Relaxed surfaces of Sc2Ir6B (Fm-3m)

Miller indices refer to the conventional cell with roughly a = 8.1 Å. A slab's termination, or an adsorbate's site, needn't be the most stable one. Unless it was free, the lattice is the bulk crystal's, which may come from another functional.

A (111) slab with CO added as an adsorbate (B2CIr12OSc4), relaxed in RPBE with the first 9 atoms held:
20
Lattice="5.7288 0 0 -2.8644 4.9613 0 0 0 22.0011" pbc="T T F"
Sc 0 0 6.194
Ir 2.864 0.122 6.3
Ir 1.538 2.42 6.3
Ir 4.191 2.42 6.3
B 0 3.308 7.384
Ir 0 1.586 8.633
Sc 2.864 1.654 8.588
Ir -1.491 4.168 8.633
Ir 1.491 4.168 8.633
Ir 1.373 0.8 10.881
Ir 4.362 0.789 10.87
Sc -0.018 3.318 10.902
Ir 2.858 3.372 10.881
B 2.87 1.651 12.11
Ir -1.302 2.527 13.173
Ir 0.026 4.826 13.173
Sc -2.825 4.939 13.271
Ir 1.419 2.489 13.44
C 1.364 2.519 15.294
O 1.377 2.512 16.461

A (111) slab with CO added as an adsorbate (B2CIr12OSc4), relaxed in RPBE with the first 9 atoms held:
20
Lattice="5.7288 0 0 -2.8644 4.9613 0 0 0 22.0011" pbc="T T F"
Sc 0 0 6.194
Ir 2.864 0.122 6.3
Ir 1.538 2.42 6.3
Ir 4.191 2.42 6.3
B 0 3.308 7.384
Ir 0 1.586 8.633
Sc 2.864 1.654 8.588
Ir -1.491 4.168 8.633
Ir 1.491 4.168 8.633
Ir 1.355 0.793 10.875
Ir 4.344 0.8 10.864
Sc -0.013 3.315 10.933
Ir 2.855 3.392 10.875
B 2.849 1.664 12.091
Ir -1.364 2.548 13.249
Ir 1.325 2.543 13.173
Ir -0.024 4.869 13.249
Sc 5.677 0.03 13.274
C -0.898 3.831 14.786
O -1.127 3.961 15.948
